Relaxed structures from a DFT study of F on O's site in amorphous In-Ga-Zn oxide (In:Ga:Zn = 2:1:2)

They can include metastable forms and reference structures, such as a clean host or a free molecule. Learned potentials proposed many of the starting structures, and made any amorphous part.

A periodic cell (FGa14In28O90Zn28, charge +1), relaxed in r2SCAN:
161
Lattice="12.6937 0 0 0 12.6937 0 0 0 12.6937" pbc="T T T"
O 10.06 0.369 0.164
Zn 12.293 4.359 0.169
In 10.478 9.144 0.262
Zn 6.877 10.025 0.29
O 8.828 10.59 0.4
O 3.913 6.372 0.472
Ga 5.674 6.676 0.497
O 6.953 8.142 0.491
O 0.415 12.534 0.619
O 2.814 1.796 1.213
In 2.818 4.7 1.194
In 1.16 10.609 1.247
Ga 4.659 2.051 1.329
O 1.932 8.642 1.3
O 5.882 11.338 1.36
In 11.606 1.157 1.499
Ga 9.14 12.041 1.526
O 4.756 3.858 1.557
In 12.61 7.383 1.673
In 8.171 2.923 1.808
O 11.987 9.756 1.776
O 12.001 5.139 1.868
O 10.049 7.873 1.892
O 7.99 0.827 2.05
In 8.17 7.137 2.038
O 6.286 6.225 2.199
O 1.748 6.313 2.207
O 10.19 2.698 2.326
In 4.192 10.74 2.447
O 4.418 8.72 2.627
O 5.167 1.002 2.736
O 10.618 12.223 2.728
Ga 2.816 7.752 2.809
Ga 6.559 12.396 2.836
O 2.275 11.322 2.895
Ga 10.751 4.34 2.962
In 2.013 1.751 3.113
O 2.287 3.802 3.103
O 9.297 5.5 3.105
O 8.124 11.357 3.096
O 0.014 1.572 3.206
O 7.215 3.72 3.365
In 5.288 4.699 3.454
Zn 11.381 10.449 3.491
O 12.318 7.121 3.738
O 7.562 8.326 3.67
In 0.901 5.191 3.761
Zn 10.376 7.222 3.787
O 3.868 6.404 3.944
In 9.275 0.54 4.039
In 5.651 7.676 3.979
O 5.295 11.468 4.121
O 2.083 8.528 4.426
O 11.862 4.148 4.522
In 8.375 9.979 4.572
O 10.231 9.085 4.653
Zn 1.913 10.66 4.715
In 4.76 0.774 4.837
O 7.252 0.857 4.793
O 4.955 2.993 4.813
O 2.684 0.957 4.923
Zn 11.98 2.107 4.904
Zn 8.259 5.327 4.857
Zn 6.92 2.762 4.984
O 6.408 5.892 5.004
O 12.606 10.516 5.037
O 10.064 2.073 5.127
Zn 0.175 8.47 5.058
O 9.896 6.205 5.582
O 9.542 11.874 5.648
O 1.241 5.72 5.777
In 3.054 7.24 5.881
O 4.997 8.283 6.005
O 7.178 10.454 6.18
O 12.662 0.827 6.256
Zn 4.023 3.659 6.323
O 7.945 3.793 6.278
In 11.766 5.443 6.304
O 3.013 10.828 6.275
In 5.043 10.467 6.42
Ga 1.704 1.361 6.452
Ga 9.496 2.847 6.641
O 11.991 7.604 6.578
In 9.983 8.053 6.6
In 11.44 11.572 6.602
In 7.595 12.539 6.61
O 2.084 3.163 6.719
Zn 6.241 6.809 6.734
O 5.379 12.677 6.702
O 3.687 5.505 7.022
O 7.966 7.792 7.162
O 10.828 3.832 7.384
Ga 1.883 4.886 7.422
O 2.015 8.144 7.527
O 5.009 2.743 7.731
O 8.492 1.695 7.784
O 10.031 9.785 7.787
Zn 2.057 10.203 7.824
O 2.285 0.816 8.149
Zn 4.338 0.88 8.09
In 7.882 9.694 8.141
O 0.202 10.81 8.12
In 6.918 3.382 8.185
O 6.56 5.502 8.227
Zn 0.295 7.546 8.207
O 0.347 5.549 8.314
O 8.142 11.845 8.515
O 11.022 12.614 8.483
O 5.878 10.507 8.559
Zn 0.407 12.656 8.735
Zn 8.06 6.655 8.85
Ga 9.47 0.669 9.067
In 4.644 5.266 9.136
O 2.701 4.463 9.232
O 9.894 6.201 9.233
Zn 11.323 10.021 9.237
Zn 2.107 2.523 9.259
O 4.593 7.283 9.35
Zn 2.821 7.95 9.291
In 10.752 4.235 9.409
O 3.148 9.923 9.44
O 5.462 0.646 9.68
O 0.289 3.197 9.741
F 8.404 3.88 9.657
O 11.988 8.19 9.72
Ga 6.71 12.001 9.745
O 7.325 8.387 9.762
In 5.303 9.142 10.069
O 10.394 2.164 10.164
O 5.694 3.602 10.232
In 1.111 5.188 10.462
O 8.383 0.376 10.616
O 0.46 0.464 10.633
Ga 10.877 6.976 10.709
O 3.09 1.924 10.832
Ga 4.915 2.024 10.806
Ga 12.14 2.01 10.834
O 1.875 7.181 10.815
O 11.654 5.263 11.062
O 10.881 10.576 11.114
Zn 0.555 8.572 11.207
Zn 2.973 10.482 11.255
O 6.368 11.001 11.265
Zn 7.108 4.208 11.427
Zn 7.738 7.515 11.434
Zn 9.341 11.651 11.476
O 9.556 7.845 11.598
Zn 12.35 11.67 11.646
O 6.603 5.979 11.744
Zn 9.197 1.805 11.775
O 1.067 10.297 11.782
O 4.316 9.115 11.901
In 2.046 0.792 12.248
O 1.485 4.486 12.37
O 12.029 7.701 12.425
Zn 2.963 7.842 12.419
Zn 5.207 12.177 12.37
O 5.473 1.446 12.481
O 8.299 3.275 12.521
O 12.073 2.457 12.592
O 3.306 11.843 12.585

A periodic cell (FGa14In28O90Zn28, charge +1), relaxed in HSE06:
161
Lattice="12.6937 0 0 0 12.6937 0 0 0 12.6937" pbc="T T T"
O 10.063 0.39 0.174
Zn 12.318 4.361 0.168
In 10.482 9.14 0.267
Zn 6.891 10.047 0.288
O 8.846 10.607 0.41
O 3.932 6.371 0.469
Ga 5.69 6.667 0.502
O 6.94 8.16 0.501
O 0.424 12.525 0.623
O 2.826 1.743 1.248
In 2.823 4.729 1.21
In 1.17 10.599 1.243
Ga 4.656 2.053 1.348
O 1.937 8.635 1.309
O 5.875 11.347 1.371
In 11.612 1.163 1.491
Ga 9.154 12.054 1.534
O 4.723 3.857 1.596
In 12.649 7.405 1.674
In 8.198 2.907 1.808
O 12.009 5.179 1.848
O 11.997 9.762 1.774
O 9.994 7.929 1.9
O 8.017 0.826 2.082
In 8.143 7.169 2.052
O 6.284 6.234 2.209
O 1.759 6.324 2.226
O 10.217 2.748 2.274
In 4.22 10.728 2.477
O 4.415 8.719 2.659
O 10.617 12.235 2.738
O 5.211 1.031 2.753
Ga 2.818 7.757 2.83
Ga 6.568 12.403 2.839
Ga 10.751 4.383 2.924
O 2.298 11.271 2.882
In 2.001 1.778 3.121
O 2.234 3.813 3.078
O 9.299 5.535 3.089
O 8.128 11.359 3.111
O 0.017 1.561 3.188
O 7.234 3.719 3.346
In 5.317 4.7 3.457
Zn 11.376 10.451 3.487
O 12.312 7.144 3.719
O 7.527 8.335 3.686
In 0.884 5.209 3.756
Zn 10.372 7.248 3.767
O 3.872 6.398 3.961
In 5.635 7.664 3.997
In 9.269 0.502 4.066
O 5.307 11.488 4.117
O 2.079 8.507 4.447
O 11.843 4.172 4.491
In 8.346 9.974 4.572
O 10.2 9.099 4.66
Zn 1.915 10.634 4.708
In 4.766 0.777 4.834
O 7.263 0.846 4.817
O 4.968 2.999 4.815
Zn 8.268 5.327 4.842
O 2.696 0.981 4.913
Zn 11.96 2.125 4.862
Zn 6.933 2.754 4.96
O 6.414 5.888 4.999
O 12.602 10.514 5.036
O 10.05 2.068 5.101
Zn 0.168 8.463 5.07
O 9.888 6.225 5.574
O 9.556 11.869 5.676
O 1.207 5.713 5.772
In 3.055 7.234 5.891
O 4.989 8.277 6.014
O 12.668 0.841 6.212
O 7.17 10.448 6.188
Zn 4.019 3.655 6.322
O 7.951 3.783 6.269
In 11.742 5.45 6.274
O 3.024 10.798 6.268
Ga 1.705 1.369 6.442
In 5.043 10.46 6.452
Ga 9.498 2.835 6.626
O 11.964 7.597 6.578
In 9.968 8.07 6.584
In 11.477 11.627 6.581
In 7.59 12.523 6.618
O 2.08 3.166 6.704
Zn 6.253 6.806 6.73
O 5.372 12.671 6.696
O 3.657 5.5 7.019
O 7.966 7.786 7.173
O 10.824 3.837 7.354
Ga 1.857 4.877 7.411
O 1.998 8.112 7.532
O 5.021 2.75 7.732
O 8.502 1.684 7.763
O 9.989 9.741 7.826
Zn 2.045 10.176 7.81
O 2.277 0.83 8.137
Zn 4.353 0.884 8.094
O 0.192 10.819 8.103
In 6.921 3.393 8.157
O 6.543 5.492 8.221
Zn 0.272 7.511 8.203
In 7.872 9.681 8.156
O 0.318 5.52 8.309
O 8.119 11.842 8.514
O 11.028 12.637 8.455
O 5.876 10.485 8.565
Zn 8.062 6.638 8.846
Zn 0.413 12.647 8.75
Ga 9.478 0.678 9.048
In 4.63 5.247 9.121
O 2.683 4.467 9.221
Zn 11.31 10.003 9.229
Zn 2.1 2.522 9.27
O 9.881 6.142 9.273
Zn 2.825 7.941 9.292
In 10.854 4.236 9.376
O 4.584 7.251 9.376
O 3.149 9.909 9.415
O 5.462 0.652 9.696
F 8.343 3.828 9.654
O 11.979 8.173 9.722
O 0.282 3.2 9.751
O 7.314 8.372 9.768
Ga 6.711 12.008 9.754
In 5.3 9.114 10.057
O 10.411 2.186 10.153
O 5.637 3.623 10.251
In 1.137 5.193 10.479
O 8.419 0.371 10.597
O 0.458 0.466 10.639
Ga 10.869 6.959 10.706
O 3.072 1.921 10.843
Ga 4.896 2.033 10.817
Ga 12.14 2.006 10.843
O 1.869 7.182 10.818
O 11.695 5.274 11.055
O 10.899 10.58 11.114
Zn 0.534 8.555 11.215
Zn 2.97 10.476 11.229
O 6.381 11.02 11.271
Zn 7.097 4.198 11.41
Zn 7.75 7.534 11.455
Zn 9.369 11.662 11.491
O 9.572 7.859 11.592
Zn 9.197 1.817 11.748
Zn 12.378 11.656 11.651
O 6.664 5.973 11.795
O 1.079 10.274 11.793
O 4.315 9.117 11.869
In 2.05 0.792 12.265
O 1.514 4.496 12.378
Zn 2.981 7.84 12.419
Zn 5.202 12.184 12.373
O 5.448 1.458 12.49
O 8.251 3.234 12.527
O 12.023 7.704 12.455
O 3.304 11.854 12.532
O 12.111 2.453 12.596

A periodic cell (Ga14In28O91Zn28), relaxed in r2SCAN:
161
Lattice="12.6937 0 0 0 12.6937 0 0 0 12.6937" pbc="T T T"
Zn 12.202 4.388 0.122
O 10.049 0.346 0.18
In 10.469 9.138 0.234
Zn 6.861 10.008 0.309
O 8.817 10.572 0.425
O 3.917 6.363 0.45
Ga 5.687 6.642 0.495
O 6.969 8.132 0.516
O 0.411 12.575 0.629
O 2.814 1.787 1.215
In 2.769 4.721 1.166
In 1.146 10.623 1.248
O 1.951 8.678 1.272
Ga 4.656 2.06 1.355
O 5.905 11.337 1.386
In 11.578 1.194 1.485
O 4.7 3.871 1.568
Ga 9.137 12.012 1.558
In 12.494 7.359 1.672
O 11.978 9.765 1.739
In 8.141 2.869 1.772
O 11.92 5.151 1.832
O 10.092 7.819 1.852
O 7.988 0.785 2.067
In 8.194 7.133 2.072
O 6.287 6.237 2.209
O 1.697 6.345 2.168
O 10.161 2.717 2.338
In 4.177 10.77 2.421
O 4.396 8.75 2.637
O 5.173 0.994 2.749
O 10.628 12.241 2.729
Ga 2.778 7.783 2.787
O 2.266 11.353 2.886
Ga 6.573 12.368 2.891
Ga 10.705 4.364 2.975
In 1.999 1.751 3.107
O 2.223 3.811 3.058
O 0.001 1.577 3.188
O 9.283 5.545 3.208
O 8.148 11.332 3.172
O 7.18 3.687 3.309
In 5.285 4.708 3.445
Zn 11.366 10.459 3.458
In 0.882 5.222 3.742
O 7.591 8.323 3.7
O 12.289 7.098 3.751
O 3.843 6.425 3.91
Zn 10.344 7.256 3.923
In 5.651 7.694 3.949
In 9.283 0.521 4.062
O 5.268 11.473 4.134
O 2.019 8.54 4.404
O 11.853 4.162 4.511
O 10.344 9.126 4.58
In 8.477 9.928 4.66
Zn 1.925 10.649 4.7
In 4.76 0.805 4.848
O 7.26 0.862 4.797
O 4.961 3.013 4.822
O 2.681 0.981 4.921
Zn 11.986 2.135 4.882
Zn 6.939 2.783 4.97
Zn 8.252 5.384 4.961
O 6.382 5.895 4.989
Zn 0.052 8.53 5.039
O 12.634 10.579 5.005
O 10.078 2.072 5.125
O 9.907 6.199 5.683
O 9.587 11.883 5.69
O 1.257 5.703 5.76
In 3.023 7.254 5.836
O 4.965 8.312 5.958
O 7.191 10.471 6.176
O 12.676 0.884 6.261
O 7.964 3.797 6.273
In 11.82 5.428 6.319
O 3.029 10.856 6.253
Zn 4.107 3.704 6.374
In 5.059 10.491 6.363
Ga 1.731 1.389 6.469
Ga 9.519 2.855 6.64
O 11.994 7.607 6.587
In 11.526 11.643 6.56
In 7.612 12.553 6.623
O 2.15 3.173 6.75
Zn 6.147 6.833 6.715
O 5.391 12.685 6.7
O 3.696 5.549 7.013
In 9.987 7.761 7.097
O 7.873 7.768 7.167
O 10.838 3.849 7.41
Ga 1.93 4.901 7.424
O 2.069 8.18 7.512
O 5.104 2.726 7.723
O 8.55 1.662 7.758
Zn 2.113 10.224 7.815
O 9.965 9.693 7.87
Zn 4.389 0.9 8.108
In 7.838 9.67 8.139
O 0.251 10.829 8.077
O 2.318 0.813 8.156
In 6.976 3.441 8.241
O 6.423 5.527 8.159
Zn 0.351 7.606 8.182
O 0.414 5.606 8.296
O 8.141 11.833 8.521
O 11.04 12.503 8.533
O 5.864 10.516 8.563
Zn 0.482 12.626 8.779
Zn 7.913 6.574 8.903
O 9.932 6.485 8.973
Ga 9.492 0.636 9.059
O 2.719 4.475 9.243
In 4.636 5.28 9.228
Zn 11.301 10.145 9.214
Zn 2.162 2.527 9.276
Zn 2.809 7.955 9.302
In 10.435 4.304 9.402
O 4.568 7.291 9.444
O 3.138 9.934 9.47
O 8.364 4.199 9.612
O 5.471 0.648 9.722
O 0.376 3.194 9.74
O 12.04 8.291 9.682
O 7.281 8.365 9.78
Ga 6.727 12.009 9.759
O 10.389 2.14 10.105
In 5.291 9.164 10.088
O 5.658 3.637 10.289
In 1.05 5.185 10.412
O 8.388 0.37 10.614
O 0.453 0.488 10.65
Ga 10.9 7.076 10.6
Ga 4.945 2.045 10.847
Ga 12.135 2.06 10.777
O 1.852 7.181 10.816
O 3.118 1.912 10.857
O 11.533 5.301 10.936
O 10.872 10.596 11.134
Zn 0.575 8.613 11.214
Zn 7.279 4.254 11.282
Zn 2.98 10.488 11.291
O 6.384 11.005 11.283
Zn 7.741 7.528 11.456
O 9.562 7.877 11.52
Zn 9.311 11.646 11.502
Zn 12.315 11.714 11.676
Zn 9.25 1.805 11.758
O 6.639 5.969 11.761
O 1.061 10.352 11.781
O 4.324 9.134 11.932
In 2.061 0.777 12.247
O 1.398 4.529 12.354
O 12.03 7.706 12.384
Zn 2.965 7.841 12.411
Zn 5.241 12.193 12.393
O 5.492 1.452 12.521
O 11.924 2.499 12.537
O 8.323 3.253 12.507
O 3.336 11.844 12.627

A periodic cell (FGa14In28O90Zn28, charge -1), relaxed in r2SCAN:
161
Lattice="12.6937 0 0 0 12.6937 0 0 0 12.6937" pbc="T T T"
O 10.057 0.294 0.176
Zn 12.239 4.341 0.173
In 10.396 9.08 0.278
Zn 6.833 9.955 0.286
O 8.283 4.947 0.44
O 8.804 10.528 0.362
O 6.988 8.059 0.474
Ga 5.576 6.81 0.551
O 0.408 12.513 0.602
O 3.796 6.578 0.735
O 2.787 1.741 1.206
In 2.717 4.799 1.246
Ga 4.628 2.057 1.329
O 2.426 9.019 1.332
In 1.078 10.609 1.3
O 5.769 11.26 1.311
In 8.2 2.922 1.376
In 11.582 1.104 1.494
O 4.606 3.878 1.498
Ga 9.093 11.953 1.547
In 8.268 6.541 1.833
In 12.222 7.193 1.752
O 11.956 9.655 1.832
O 11.844 5.004 1.916
O 10.041 7.671 1.861
O 7.967 0.712 2.072
O 6.191 6.219 2.213
O 1.549 6.486 2.167
O 10.098 2.54 2.446
In 4.072 10.643 2.411
O 5.139 0.98 2.708
Ga 2.909 7.742 2.708
O 10.563 12.168 2.737
O 4.579 8.709 2.79
Ga 6.503 12.308 2.764
O 2.223 11.46 2.911
O 7.11 3.517 3.021
O 2.115 3.8 3.035
O 8.001 11.145 2.987
In 1.964 1.696 3.085
Ga 10.667 4.183 3.126
O 12.662 1.47 3.252
In 5.307 4.638 3.38
O 9.278 5.377 3.391
Zn 11.32 10.48 3.528
O 7.818 7.913 3.727
In 0.848 5.245 3.775
In 9.278 0.742 3.938
O 3.795 6.372 3.854
O 12.148 7.025 3.854
Zn 10.151 7.211 3.893
In 5.781 7.556 4.014
O 5.237 11.474 4.089
O 2.017 8.572 4.309
In 8.29 9.79 4.445
O 11.899 4.105 4.601
O 10.23 9.116 4.683
Zn 1.872 10.7 4.695
In 4.848 0.867 4.81
O 7.283 0.946 4.791
Zn 7.082 2.903 4.811
O 2.757 1.143 4.94
O 5.043 3.05 4.851
Zn 12.031 2.076 4.989
Zn 0.123 8.486 4.988
O 6.294 5.8 5.135
O 12.58 10.541 5.05
O 10.11 2.139 5.197
Zn 8.205 5.567 5.189
O 9.587 12.031 5.577
In 2.994 7.315 5.733
O 1.272 5.694 5.801
O 9.928 6.221 5.789
O 4.966 8.304 5.945
O 7.216 10.473 6.074
In 5.062 10.51 6.243
O 3.013 10.848 6.224
O 7.949 3.828 6.31
O 0.09 0.906 6.366
Zn 4.228 3.735 6.434
In 11.832 5.461 6.368
Ga 1.831 1.45 6.507
In 7.669 12.558 6.527
O 12.059 7.645 6.601
In 11.38 11.569 6.626
Ga 9.521 2.921 6.69
In 10.063 8.121 6.671
O 5.424 12.683 6.651
O 3.791 5.623 6.847
Zn 5.659 6.648 6.969
O 2.264 3.208 7.06
O 8.032 7.876 7.109
O 10.87 3.871 7.472
Ga 2.088 5.036 7.481
O 2.049 8.188 7.468
O 5.089 2.696 7.814
O 10.105 9.908 7.774
Zn 2.079 10.254 7.792
O 8.532 1.806 7.873
Zn 4.414 0.828 8.095
In 7.891 9.746 8.059
O 0.224 10.856 8.128
O 2.386 0.773 8.158
Zn 0.357 7.611 8.224
In 6.948 3.409 8.28
O 6.554 5.502 8.364
O 0.524 5.627 8.362
O 11.053 0.004 8.474
O 5.922 10.583 8.486
O 8.182 11.901 8.454
Zn 0.445 0.058 8.653
Zn 8.074 6.729 8.721
O 4.694 7.393 9.013
Ga 9.509 0.731 9.09
Zn 2.284 2.652 9.182
O 9.906 6.261 9.187
Zn 2.877 7.953 9.216
O 2.95 4.713 9.344
Zn 11.388 10.059 9.255
O 3.159 9.934 9.41
In 10.629 4.257 9.485
O 5.496 0.641 9.719
O 12.001 8.198 9.732
O 7.352 8.431 9.714
Ga 6.779 12.029 9.726
O 0.444 3.206 9.785
F 8.446 3.982 9.791
In 4.904 5.474 9.789
In 5.329 9.219 9.955
O 10.41 2.197 10.252
O 5.901 3.587 10.432
In 1.156 5.208 10.45
O 8.412 0.371 10.609
O 0.47 0.465 10.608
Ga 10.853 6.986 10.698
O 3.154 2.041 10.825
Ga 4.987 2.032 10.847
Ga 12.191 2.046 10.829
O 1.965 7.243 10.802
O 11.647 5.269 11.048
O 10.898 10.55 11.117
Zn 0.549 8.538 11.241
Zn 2.965 10.476 11.222
O 6.425 11.002 11.232
Zn 7.638 7.516 11.383
O 6.093 6.115 11.523
Zn 9.366 11.64 11.485
O 9.489 7.782 11.595
Zn 12.374 11.66 11.618
Zn 7.202 4.4 11.686
O 4.423 9.091 11.807
O 1.069 10.259 11.816
Zn 9.05 1.808 11.877
In 2.045 0.834 12.181
Zn 5.224 12.163 12.319
O 1.421 4.615 12.401
O 12 7.684 12.438
Zn 2.97 7.973 12.397
O 3.318 11.908 12.414
O 5.487 1.424 12.521
O 12.169 2.423 12.619

A periodic cell (FGa14In28O90Zn28, charge -1), relaxed in HSE06:
161
Lattice="12.6937 0 0 0 12.6937 0 0 0 12.6937" pbc="T T T"
O 10.07 0.293 0.193
Zn 12.249 4.341 0.169
In 10.403 9.078 0.293
Zn 6.851 9.964 0.298
O 8.824 10.533 0.391
O 8.273 4.966 0.461
Ga 5.593 6.771 0.519
O 6.97 8.058 0.466
O 3.822 6.508 0.632
O 0.424 12.502 0.611
O 2.792 1.692 1.239
In 2.717 4.814 1.248
Ga 4.624 2.04 1.348
O 2.328 8.923 1.302
In 1.09 10.581 1.284
O 5.785 11.268 1.336
In 8.221 2.941 1.383
In 11.594 1.105 1.494
O 4.576 3.853 1.542
Ga 9.113 11.964 1.564
In 12.23 7.191 1.747
In 8.258 6.551 1.838
O 11.947 9.679 1.826
O 11.836 5.026 1.903
O 10.031 7.674 1.862
O 7.995 0.717 2.099
O 6.177 6.212 2.199
O 1.55 6.469 2.18
O 10.116 2.563 2.431
In 4.121 10.676 2.474
O 5.16 0.975 2.727
Ga 2.854 7.771 2.736
O 4.525 8.723 2.784
O 10.569 12.191 2.757
Ga 6.534 12.329 2.782
O 2.239 11.376 2.9
O 7.128 3.516 3.026
O 2.091 3.825 3.025
O 8.02 11.158 3.013
In 1.957 1.754 3.1
Ga 10.669 4.202 3.108
O 12.672 1.481 3.241
In 5.336 4.626 3.372
O 9.277 5.391 3.383
Zn 11.31 10.486 3.529
O 7.751 7.923 3.697
In 0.841 5.259 3.782
O 12.15 7.043 3.839
O 3.78 6.398 3.853
Zn 10.162 7.213 3.879
In 9.286 0.737 3.958
In 5.729 7.544 3.989
O 5.267 11.482 4.11
O 1.995 8.561 4.336
In 8.241 9.761 4.43
O 11.891 4.127 4.588
O 10.184 9.121 4.673
Zn 1.855 10.68 4.7
In 4.846 0.867 4.816
O 7.293 0.935 4.803
Zn 7.078 2.887 4.814
O 5.044 3.045 4.843
O 2.761 1.157 4.93
Zn 12.022 2.082 4.974
Zn 0.107 8.48 5.01
O 6.284 5.799 5.11
O 12.557 10.535 5.065
O 10.103 2.159 5.186
Zn 8.201 5.559 5.17
O 9.6 12.067 5.609
In 2.99 7.318 5.742
O 1.245 5.693 5.802
O 9.919 6.242 5.777
O 4.957 8.303 5.931
O 7.216 10.464 6.074
O 3.023 10.826 6.215
O 7.951 3.828 6.304
In 5.064 10.505 6.265
O 0.102 0.932 6.355
Zn 4.225 3.729 6.431
In 11.811 5.466 6.354
Ga 1.838 1.463 6.506
In 7.668 12.536 6.52
O 12.032 7.635 6.611
In 10.053 8.145 6.644
In 11.372 11.573 6.644
O 5.423 12.675 6.644
Ga 9.521 2.927 6.687
O 3.772 5.626 6.832
Zn 5.64 6.626 6.946
O 2.276 3.217 7.043
O 8.047 7.897 7.114
O 10.852 3.901 7.472
Ga 2.08 5.031 7.478
O 2.034 8.173 7.47
O 5.115 2.692 7.795
O 10.102 9.912 7.77
Zn 2.073 10.24 7.784
O 8.544 1.825 7.879
Zn 4.435 0.831 8.101
In 7.894 9.752 8.065
O 0.22 10.87 8.124
O 2.396 0.794 8.153
Zn 0.343 7.582 8.228
In 6.953 3.412 8.27
O 6.548 5.493 8.35
O 0.533 5.613 8.369
O 8.166 11.909 8.447
O 11.053 0.02 8.466
O 5.928 10.571 8.488
Zn 0.447 0.066 8.659
Zn 8.063 6.735 8.706
O 4.698 7.376 9.022
Ga 9.518 0.751 9.086
Zn 2.297 2.654 9.201
O 9.875 6.242 9.225
Zn 2.886 7.951 9.213
O 2.964 4.713 9.345
Zn 11.383 10.05 9.256
O 3.171 9.93 9.385
In 10.625 4.265 9.486
O 5.508 0.642 9.731
O 11.987 8.19 9.733
O 7.351 8.44 9.71
Ga 6.787 12.031 9.735
O 0.466 3.209 9.8
F 8.435 3.966 9.793
In 4.918 5.465 9.79
In 5.329 9.205 9.941
O 10.431 2.216 10.242
O 5.89 3.581 10.431
In 1.171 5.204 10.453
O 8.444 0.362 10.6
O 0.477 0.476 10.617
Ga 10.846 6.984 10.702
O 3.161 2.029 10.845
Ga 12.203 2.057 10.834
O 1.943 7.241 10.781
Ga 4.99 2.028 10.862
O 11.654 5.273 11.034
O 10.912 10.559 11.118
Zn 0.535 8.528 11.245
Zn 2.965 10.463 11.203
O 6.444 11.01 11.241
Zn 7.653 7.535 11.384
O 6.132 6.104 11.495
Zn 9.384 11.64 11.507
O 9.502 7.807 11.598
Zn 12.394 11.66 11.624
Zn 7.226 4.389 11.679
O 4.403 9.087 11.769
O 1.077 10.251 11.807
Zn 9.049 1.802 11.882
In 2.058 0.82 12.195
Zn 5.23 12.156 12.332
O 1.429 4.618 12.403
Zn 2.976 7.945 12.39
O 3.328 11.909 12.374
O 5.479 1.424 12.536
O 11.994 7.687 12.456
O 12.165 2.421 12.623
